Relaxed surfaces of GeMg2Se4 (I-4)

Miller indices refer to the conventional cell with roughly a = 5.7 Å, c = 11.3 Å. A slab's termination, or an adsorbate's site, needn't be the most stable one. Unless it was free, the lattice is the bulk crystal's, which may come from another functional.

A (100) slab (4 Ge, 8 Mg and 16 Se atoms), relaxed in r2SCAN+rVV10:
28
Lattice="5.6476 0 0 0 11.3165 0 0 0 26.0648" pbc="T T F"
Se 1.34 4.379 6.952
Se 4.374 1.22 7.272
Mg 2.772 3.011 8.336
Mg 0.333 5.342 8.884
Ge 5.299 0.419 9.113
Se 4.242 9.839 9.987
Se 1.39 1.466 10.157
Se 1.673 7.153 10.19
Se 4.183 4.155 10.319
Ge 2.871 5.645 11.58
Mg 0.029 8.462 11.666
Mg 2.79 11.225 11.686
Se 1.402 4.168 12.739
Se 4.442 1.424 12.989
Se 4.03 7.082 13.076
Se 1.422 9.826 13.326
Mg 2.795 2.804 14.399
Mg 0.034 5.567 14.379
Ge 5.601 11.304 14.485
Se 4.288 9.813 15.746
Se 1.151 1.495 15.875
Se 1.434 7.124 15.908
Se 4.23 4.181 16.078
Ge 3.173 6.077 16.952
Mg 2.491 11 17.181
Mg 0.051 8.669 17.729
Se 4.097 6.878 18.793
Se 1.483 10.037 19.113

A (100) slab (6 Ge, 12 Mg and 24 Se atoms), relaxed in r2SCAN+rVV10 with the first 18 atoms held:
42
Lattice="5.6476 0 0 0 11.3165 0 0 0 31.7125" pbc="T T F"
Se 1.389 4.19 12.808
Se 4.461 1.468 13.009
Se 4.011 7.126 13.056
Se 1.435 9.849 13.257
Ge 0 0 14.444
Mg 2.824 2.829 14.444
Mg 0 5.658 14.444
Se 4.212 9.849 15.631
Se 1.637 7.126 15.833
Se 1.187 1.468 15.88
Se 4.259 4.19 16.081
Mg 2.824 0 17.268
Ge 2.824 5.658 17.268
Mg 0 8.487 17.268
Se 1.389 4.19 18.455
Se 4.461 1.468 18.657
Se 4.011 7.126 18.703
Se 1.435 9.849 18.905
Se 1.328 4.397 6.956
Se 4.37 1.253 7.261
Mg 2.77 3.041 8.339
Mg 0.314 5.336 8.895
Ge 5.299 0.455 9.099
Se 4.236 9.877 9.966
Se 1.38 1.511 10.154
Se 1.669 7.141 10.186
Se 4.169 4.155 10.349
Ge 2.847 5.643 11.607
Mg 0.016 8.467 11.623
Mg 2.819 11.288 11.663
Mg 0.005 5.63 20.05
Mg 2.808 2.808 20.09
Ge 5.625 11.302 20.105
Se 4.303 9.813 21.364
Se 1.154 1.483 21.527
Se 1.443 7.169 21.558
Se 4.235 4.218 21.746
Ge 3.172 6.113 22.613
Mg 2.51 10.994 22.817
Mg 0.054 8.7 23.373
Se 4.102 6.911 24.452
Se 1.495 10.055 24.756
